Relaxed crystal structures

ScGaTe3 (Cmc21), relaxed in r2SCAN+rVV10:
{"group": "Cmc2_1", "cell": {"a": 4.138, "b": 21.899, "c": 6.87}, "sites": [["Sc", "4a", 0, 0.1663, 0], ["Ga", "4a", 0, 0.3816, 0.0868], ["Te", "4a", 0, 0.0598, 0.7389], ["Te", "4a", 0, 0.2734, 0.2612], ["Te", "4a", 0, 0.3957, 0.7137]]}

YInTe3 (Cmc21), relaxed in r2SCAN+rVV10:
{"group": "Cmc2_1", "cell": {"a": 4.405, "b": 22.536, "c": 7.25}, "sites": [["Y", "4a", 0, 0.1652, 0], ["In", "4a", 0, 0.3844, 0.0802], ["Te", "4a", 0, 0.0565, 0.7402], ["Te", "4a", 0, 0.2727, 0.266], ["Te", "4a", 0, 0.4002, 0.7042]]}

ScAlTe3 (Cmc21), relaxed in r2SCAN+rVV10:
{"group": "Cmc2_1", "cell": {"a": 4.145, "b": 21.973, "c": 6.894}, "sites": [["Sc", "4a", 0, 0.1662, 0], ["Al", "4a", 0, 0.3817, 0.0877], ["Te", "4a", 0, 0.0603, 0.7371], ["Te", "4a", 0, 0.2742, 0.2598], ["Te", "4a", 0, 0.394, 0.7154]]}

YGaTe3 (Cmc21), relaxed in r2SCAN+rVV10:
{"group": "Cmc2_1", "cell": {"a": 4.254, "b": 22.559, "c": 7.082}, "sites": [["Y", "4a", 0, 0.1643, 0], ["Ga", "4a", 0, 0.3858, 0.0845], ["Te", "4a", 0, 0.0578, 0.7264], ["Te", "4a", 0, 0.2784, 0.2423], ["Te", "4a", 0, 0.3995, 0.7221]]}

YAlTe3 (Cmc21), relaxed in r2SCAN+rVV10:
{"group": "Cmc2_1", "cell": {"a": 4.262, "b": 22.612, "c": 7.109}, "sites": [["Y", "4a", 0, 0.1644, 0], ["Al", "4a", 0, 0.3855, 0.0842], ["Te", "4a", 0, 0.0588, 0.7245], ["Te", "4a", 0, 0.2789, 0.2412], ["Te", "4a", 0, 0.3977, 0.7234]]}
